Relaxed surfaces of Th3As4 (I-43d)

Miller indices refer to the conventional cell with roughly a = 8.8 Å. A slab's termination, or an adsorbate's site, needn't be the most stable one. Unless it was free, the lattice is the bulk crystal's, which may come from another functional.

A (321) slab (40 As and 30 Th atoms), relaxed in LDA with the first 31 atoms held:
70
Lattice="7.5646 0 0 -2.5215 18.8695 0 0 0 28.7785" pbc="T T F"
Th 0.63 13.984 11.975
As 4.642 5.881 12.107
As 3.381 15.316 12.107
As 0.859 7.812 12.479
Th 4.413 2.864 12.559
As 3.381 9.894 12.798
Th 1.891 17.69 13.142
As 2.12 4.442 13.646
Th 0.63 1.853 13.726
Th -0.63 5.728 14.018
Th 0.63 10.446 14.018
As -1.318 12.804 14.018
As 2.465 12.804 14.018
As -0.401 15.959 13.965
Th 3.152 7.245 14.31
As 5.903 8.577 14.442
As 4.642 18.011 14.442
As 3.381 1.072 14.813
Th 4.413 14.994 14.893
As 5.903 3.155 15.132
Th 4.413 10.951 15.477
As 2.12 16.572 15.981
Th 0.63 13.984 16.06
As 2.12 9.22 16.3
Th 3.152 3.707 16.352
As 1.204 6.065 16.352
As 4.986 6.065 16.352
Th -0.63 17.859 16.352
Th 5.673 0.505 16.644
As 0.859 1.838 16.776
As -0.401 11.272 16.776
As 6.003 2.626 8.104
As 4.5 17.926 8.99
Th 3.321 15.281 9.287
Th 5.562 5.154 9.391
As -0.061 7.306 9.385
As 3.7 7.589 9.441
Th 4.515 0.483 9.453
Th 0.547 1.821 9.723
As 3.191 3.231 9.751
As 2.335 12.55 9.786
As -1.654 14.523 10.189
Th 1.799 9.59 10.253
As 0.978 16.65 10.378
Th 1.94 5.653 10.812
As -0.494 11.112 11.3
Th 5.721 8.533 11.396
As -0.414 3.88 11.568
Th -1.83 17.167 11.577
As 2.49 0.671 11.703
Th 4.444 12.509 11.738
As 6.251 0.668 11.761
As 3.416 13.172 17.137
Th -0.691 8.379 17.222
As -1.678 15.239 17.367
Th 6.929 4.181 17.697
Th 2.87 7.197 18.366
As 4.551 9.777 18.522
As 4.736 2.539 18.568
Th 1.916 11.079 18.616
Th 3.162 15.756 18.657
As 1.214 18.041 18.835
As 5.022 18.211 18.849
Th 5.681 12.579 18.903
As 1.899 4.402 19.173
As 0.81 13.827 19.249
Th 2.124 1.543 19.299
As 0.827 8.671 19.648
Th -0.786 16.171 19.896
As 4.681 14.479 20.746

A (100) slab (24 As and 18 Th atoms), relaxed in LDA with the first 16 atoms held:
42
Lattice="8.7349 0 0 0 8.7349 0 0 0 28.7223" pbc="T T F"
As 5.062 5.062 12.177
As 3.672 8.04 12.177
Th 4.367 2.184 12.574
As 7.246 1.489 12.971
As 1.489 2.879 12.971
Th 1.092 0 13.666
Th 7.643 4.367 13.666
As 1.489 5.856 14.361
As 7.246 7.246 14.361
Th 4.367 6.551 14.758
As 3.672 0.695 15.155
As 5.062 3.672 15.155
Th 6.551 1.092 15.85
Th 2.184 3.276 15.85
As 0.695 0.695 16.545
As 8.04 3.672 16.545
As 7.814 3.62 7.924
Th 8.646 6.224 8.382
As 2.797 5.933 8.63
As 5.941 7.176 8.652
Th 5.323 4.334 9.302
Th 3.481 8.701 9.396
As 5.865 1.486 10.013
As 2.823 2.81 9.959
Th 8.669 2.277 10.366
As 0.723 8.151 10.608
As 8.002 5.077 10.905
Th 2.185 5.448 11.444
Th 6.607 7.676 11.443
Th -0.001 6.55 16.858
As 2.835 5.895 17.278
As 5.895 7.208 17.279
Th 5.34 4.38 18.157
Th 3.395 8.72 18.162
As 5.921 1.487 18.875
Th 0.001 2.184 18.919
As 2.815 2.88 18.877
As 7.836 4.924 19.645
As 0.899 8.177 19.644
Th 1.908 5.478 19.931
Th 6.825 7.622 19.928
As 4.366 6.55 20.447

A (211) slab (24 As and 18 Th atoms), relaxed in LDA with the first 18 atoms held:
42
Lattice="7.5646 0 0 0 12.353 0 0 0 26.2375" pbc="T T F"
As 3.381 0 11.296
As 7.163 6.176 11.296
As 4.642 8.282 11.376
As 0.859 10.248 11.376
As 2.465 3.088 11.944
As 6.247 3.088 11.944
Th 0.63 0.772 12.389
Th 4.413 5.404 12.389
As 2.12 7.159 13.159
As 5.903 11.37 13.159
Th 6.934 8.493 13.281
Th 3.152 10.037 13.281
Th 4.413 1.544 13.726
Th 0.63 4.632 13.726
As 2.12 0 14.862
As 7.163 2.105 14.942
As 3.381 4.071 14.942
As 5.903 6.176 14.862
As 2.333 1.827 7.983
As 6.116 4.349 7.983
As 7.505 9.147 8.467
As 3.722 9.382 8.467
Th 5.614 6.995 8.865
Th 1.832 11.534 8.865
As 7.05 0.885 9.625
Th 4.496 2.528 9.602
Th 0.713 3.649 9.602
As 3.268 5.292 9.625
Th 1.932 7.784 10.168
Th 5.715 10.746 10.168
As 1.114 9.191 15.811
As 4.896 9.338 15.811
Th 3.086 6.83 15.952
Th 6.868 11.699 15.952
Th 1.882 2.347 16.773
Th 5.664 3.83 16.773
As 4.559 1.049 16.963
As 0.777 5.127 16.963
Th 6.702 7.503 17.202
Th 2.92 11.027 17.202
As 0.811 0.181 18.279
As 4.593 5.996 18.279

A (510) slab (48 As and 36 Th atoms), relaxed in LDA with the first 31 atoms held:
84
Lattice="8.7349 0 0 -4.3674 22.2696 0 0 0 25.8983" pbc="T T F"
As 2.879 9.383 11.236
As -3.672 20.518 11.236
Th -3.276 17.559 11.353
As 7.246 3.465 11.47
As 5.062 14.6 11.47
As -0.695 15.963 11.743
As 1.489 12.303 11.82
Th 0 9.636 11.995
Th 2.184 15.203 11.995
Th -1.092 21.841 12.21
Th 6.551 6.21 12.424
Th 4.367 11.777 12.424
As 5.856 9.11 12.599
As 3.672 5.45 12.677
As 0.695 6.814 12.949
As 2.879 17.948 12.949
Th 1.092 3.854 13.066
As 0.695 0.895 13.183
As -1.489 12.03 13.183
As 3.672 2.258 13.456
As 1.489 20.868 13.533
Th 6.551 1.499 13.709
Th 0 18.201 13.709
Th 3.276 8.137 13.923
Th -2.184 14.775 14.137
Th 4.367 20.342 14.137
As -2.879 17.676 14.312
As 3.672 14.016 14.39
As 7.246 4.244 14.662
As 0.695 15.379 14.662
Th 1.092 12.42 14.779
As 0.449 19.567 8.028
Th 5.467 0.083 8.111
As 6.214 2.745 8.119
As 3.037 8.629 8.209
As 3.718 21.243 8.303
As -2.673 17.014 8.449
Th -2.329 20.145 8.736
Th 4.173 14.84 8.771
Th 7.676 4.898 9.032
As 1.358 14.159 9.015
Th 2.129 11.184 9.125
Th 0.135 16.913 9.092
As -0.684 10.619 9.266
As 2.848 0.629 9.357
As 4.967 12.04 9.407
Th 5.533 8.989 9.63
As 5.09 5.978 9.711
As 2.939 17.205 9.774
As 1.512 3.83 9.989
As -0.583 7.505 10.034
Th 0.003 1.15 10.175
Th 2.302 6.698 10.29
Th 4.383 3.154 10.511
Th -1.148 13.209 10.484
Th 2.217 19.884 10.653
As 5.875 0.485 10.935
As -0.689 19.129 11.009
As 0.733 9.486 14.793
As -1.424 20.568 14.809
As 5.839 7.121 15.262
Th 4.298 4.607 15.419
Th 6.648 9.932 15.404
As 3.8 10.773 15.351
Th 3.218 16.802 15.642
Th 2.33 0.989 15.833
Th 0.003 6.613 15.819
As 8.172 0.221 16.135
As 1.487 3.863 16.179
As -1.459 12.695 16.372
As 5.087 1.837 16.505
Th 1.167 20.978 16.504
As 2.817 7.049 16.642
As 0.594 17.913 16.788
Th 4.5 13.173 16.931
As 3.695 19.386 16.864
Th 7.694 2.765 17.007
Th -2.213 18.822 16.983
As -3.001 15.824 17.124
Th -0.178 15.081 17.346
Th 1.894 9.648 17.359
As -0.699 8.758 17.692
As 1.759 12.886 17.72
As -1.301 21.36 17.929

A (310) slab (32 As and 24 Th atoms), relaxed in LDA with the first 25 atoms held:
56
Lattice="8.7349 0 0 -4.3674 13.811 0 0 0 26.4179" pbc="T T F"
Th -2.184 7.251 11.608
Th 0 10.704 11.608
As 0.695 1.883 11.702
As 3.672 6.466 11.765
As 1.489 13.371 11.765
Th 1.092 4.834 11.953
As 3.672 3.202 12.142
As -2.879 10.107 12.142
As 0.695 7.785 12.204
Th 6.551 2.417 12.299
Th 4.367 12.775 12.299
As -1.489 12.932 13.083
Th 3.276 8.977 13.334
As -1.489 5.022 13.585
Th 2.184 1.726 14.37
Th 4.367 5.179 14.37
As 8.04 0.942 14.527
As 5.856 7.847 14.527
As 0.695 10.17 14.465
Th 1.092 13.12 14.716
As 1.489 4.583 14.904
As 3.672 11.488 14.904
As 5.062 2.26 14.966
Th 0 7.251 15.061
Th -2.184 10.704 15.061
As 2.753 2.423 8.187
Th -1.106 6.352 8.201
As 4.995 7.397 8.748
As 1.409 5.175 8.875
Th 0.046 2.452 9.016
As -0.609 11.923 8.969
Th 2.099 12.82 9.076
As 5.856 1.805 9.268
Th -3.087 10.357 9.306
As -3.801 13.266 9.314
As -0.56 8.788 9.355
Th 4.283 4.423 9.538
Th 2.218 7.834 9.691
As 7.165 4.62 10.34
Th 3.223 0.654 10.427
As 2.915 10.489 10.675
As 2.89 7.504 16.042
Th 7.555 3.411 16.231
As -1.427 13.263 16.297
Th 2.1 10.172 17.007
Th -4.211 13.404 17.06
As -0.649 9.222 17.229
As 1.404 2.36 17.406
As 4.924 4.633 17.352
Th 5.651 7.66 17.383
Th 4.26 1.668 17.628
Th 2.065 5.146 17.596
As -0.647 5.96 17.645
As 4.93 10.477 17.713
As 1.554 13.04 17.766
As 7.033 1.302 18.489

A (211) slab (24 As and 18 Th atoms), relaxed in LDA with the first 18 atoms held:
42
Lattice="7.5646 0 0 0 12.353 0 0 0 26.318" pbc="T T F"
As 3.381 0 11.296
As 7.163 6.176 11.296
As 4.642 8.282 11.376
As 0.859 10.248 11.376
As 2.465 3.088 11.944
As 6.247 3.088 11.944
Th 0.63 0.772 12.389
Th 4.413 5.404 12.389
As 2.12 7.159 13.159
As 5.903 11.37 13.159
Th 6.934 8.493 13.281
Th 3.152 10.037 13.281
Th 4.413 1.544 13.726
Th 0.63 4.632 13.726
As 2.12 0 14.862
As 7.163 2.105 14.942
As 3.381 4.071 14.942
As 5.903 6.176 14.862
As 2.293 1.888 8.019
As 7.534 9.156 8.433
As 3.714 9.404 8.44
Th 5.549 7.217 8.939
Th 1.796 11.542 8.888
As 6.986 0.957 9.518
As 3.389 5.258 9.468
Th 0.781 3.625 9.749
Th 4.397 2.341 9.791
Th 1.922 7.764 10.196
Th 5.731 10.778 10.192
As 4.917 9.268 15.662
As 1.158 9.176 15.753
Th 3.088 6.811 15.973
Th 6.868 11.658 16.045
Th 1.885 2.345 16.776
Th 5.684 3.823 16.779
As 4.551 1.106 16.869
As 0.792 5.109 16.939
Th 6.704 7.543 17.258
Th 2.972 11.032 17.266
As 5.565 10.066 18.08
As 0.86 0.225 18.323
As 4.581 5.941 18.256

A (431) slab (48 As and 36 Th atoms), relaxed in LDA with the first 34 atoms held:
84
Lattice="7.5646 0 0 2.5215 25.7148 0 0 0 28.1179" pbc="T T F"
Th 5.673 7.418 11.937
As 7.163 10.003 12.093
As 4.642 4.653 12.404
Th 4.413 1.607 12.579
Th 4.413 11.25 12.579
Th 6.934 23.242 12.794
As 0.859 6.541 12.949
Th 8.195 12.734 13.008
Th 5.673 15.948 13.008
As 3.725 18.297 13.222
As 7.508 18.297 13.222
As 3.381 14.048 13.26
As 3.381 8.586 13.456
As 4.642 21.444 13.456
Th 0.63 0.495 13.65
As 2.12 3.08 13.806
As 9.685 23.444 14.117
Th 6.934 4.327 14.292
Th 9.456 20.399 14.292
Th 1.891 16.319 14.507
Th 3.152 5.811 14.721
Th 8.195 9.025 14.721
As 5.903 25.333 14.662
As 2.465 11.374 14.935
As 6.247 11.374 14.935
As 5.903 7.125 14.973
As 5.903 1.663 15.169
As 7.163 14.521 15.169
Th 5.673 19.286 15.363
As 7.163 21.871 15.519
As 4.642 16.521 15.83
Th 4.413 13.476 16.005
Th 4.413 23.119 16.005
Th 4.413 9.396 16.22
As 6.016 1.791 8.105
As 9.569 23.883 8.668
Th 8.37 21.298 8.773
As 7.389 18.436 8.929
Th 7.045 25.265 9.27
Th 6.785 15.723 9.427
As 3.371 20.356 9.521
Th 5.568 4.178 9.633
Th 0.557 0.845 9.668
As 3.195 2.249 9.788
As 7.489 6.356 9.838
As 3.718 6.61 9.882
As 5.995 22.467 9.914
As 4.446 16.836 10.32
Th 3.21 14.175 10.461
As 2.296 11.48 10.661
Th 1.791 8.446 10.88
Th 1.91 18.279 10.963
Th 1.95 4.535 11.096
As 5.917 13.416 11.059
Th 5.654 19.668 11.149
Th 3.214 22.885 11.225
As 5.017 25.222 11.503
As 8.422 20.991 11.609
As 8.774 25.221 11.577
As 7.153 2.733 11.673
As 8.466 15.52 11.691
As 8.452 18.332 16.324
Th 3.193 2.067 16.424
Th 8.207 24.532 16.6
As 0.855 0.212 16.738
As 1.235 4.362 16.755
As 5.046 4.524 16.827
As 2.216 7.696 16.827
As 3.356 20.35 16.766
Th 7.95 12.311 17.044
As 2.042 14.846 17.363
Th 7.147 6.591 17.468
As 6.974 9.485 17.599
Th 6.956 16.166 17.643
Th 6.843 2.389 17.731
Th 3.169 17.635 18.082
Th 8.189 20.707 18.101
As 2.455 23.013 18.308
As 5.888 13.633 18.441
As 6.264 22.96 18.363
As 4.681 0.795 18.487
As 5.84 18.784 18.526
Th 4.283 21.158 19.364
As 2.202 19.322 20.092

A (310) slab (64 As and 48 Th atoms), relaxed in LDA with the first 50 atoms held:
112
Lattice="14.4851 0 0 5.2673 16.6567 0 0 0 26.6688" pbc="T T F"
Th 6.255 2.603 11.859
Th 3.621 5.726 11.859
Th 8.889 10.931 11.859
Th 6.255 14.054 11.859
As 1.107 0.379 12.016
As 8.35 0.379 12.016
As 12.12 4.599 11.953
As 3.741 8.707 12.016
As 10.983 8.707 12.016
As 14.754 12.928 11.953
Th 14.814 3.331 12.204
Th 17.448 11.66 12.204
As 12.48 1.363 12.393
As 6.554 5.527 12.393
As 15.114 9.691 12.393
As 9.188 13.856 12.393
As 3.262 2.82 12.455
Th 9.547 6.142 12.55
Th 13.498 7.183 12.55
As 5.896 11.148 12.455
Th 12.181 14.471 12.55
Th 16.131 15.512 12.55
As 8.828 3.35 13.334
As 11.462 11.679 13.334
Th 3.621 0 13.585
Th 6.255 8.328 13.585
As 15.772 5.735 13.836
As 18.406 14.063 13.836
Th 14.156 0.104 14.621
Th 11.522 3.227 14.621
Th 16.79 8.432 14.621
Th 14.156 11.556 14.621
As 5.536 2.101 14.716
As 8.17 10.429 14.716
As 4.399 6.209 14.778
As 11.642 6.209 14.778
As 7.033 14.537 14.778
As 14.276 14.537 14.778
Th 8.23 0.833 14.966
Th 10.864 9.161 14.966
As 11.163 0.321 15.217
As 14.455 3.029 15.155
As 8.53 7.193 15.155
As 13.797 8.65 15.217
As 17.089 11.357 15.155
As 11.163 15.521 15.155
Th 2.963 3.644 15.312
Th 6.913 4.685 15.312
Th 5.597 11.972 15.312
Th 9.547 13.013 15.312
As 10.06 16.508 7.968
As 12.001 2.48 8.441
Th 2.453 4.913 8.456
As 14.73 10.806 8.463
Th 5.028 13.265 8.456
As 4.212 7.151 8.997
As 15.079 2.868 9.137
As 17.621 11.233 9.113
As 6.704 15.442 9.069
As 10.236 11.145 9.225
Th 12.638 16.625 9.24
As 7.597 2.871 9.259
Th 12.849 5.03 9.26
Th 10.282 8.315 9.319
Th 15.45 13.45 9.263
Th 9.51 14.096 9.441
As 13.131 8.022 9.514
As 15.679 16.372 9.528
As 4.604 3.729 9.647
As 9.855 5.477 9.572
Th 6.861 5.659 9.551
As 7.219 12.047 9.606
As 12.491 13.745 9.607
Th 13.427 0.399 9.792
Th 2.982 1.206 9.808
Th 16.09 8.696 9.805
Th 5.46 9.683 9.939
As 15.413 5.903 10.596
As 18.016 14.247 10.612
Th 10.153 2.54 10.671
Th 12.823 10.892 10.681
As 7.795 8.231 10.913
As 10.481 16.516 11.185
As 2.33 0.828 16.337
As 4.973 9.137 16.304
Th 14.203 5.896 16.359
Th 16.769 14.256 16.48
As 9.118 3.198 16.56
As 11.751 11.525 16.562
Th 5.115 0.769 17.262
Th 10.061 5.808 17.291
Th 7.794 9.118 17.261
Th 12.729 14.15 17.314
As 5.029 3.685 17.501
As 7.656 12.008 17.494
Th 4.287 6.469 17.63
As 16.027 8.053 17.636
Th 6.91 14.796 17.633
As 18.731 16.418 17.609
As 12.365 3.91 17.733
As 14.963 12.081 17.65
Th 17.447 10.623 17.839
Th 10.855 1.295 17.869
Th 14.802 2.341 17.854
As 1.917 4.674 17.892
As 10.765 8.543 17.927
Th 13.439 9.623 17.86
As 4.544 12.968 17.907
As 8.024 0.433 18.027
As 7.204 6.311 17.959
As 9.817 14.639 17.978
As 14.943 15.417 18.733
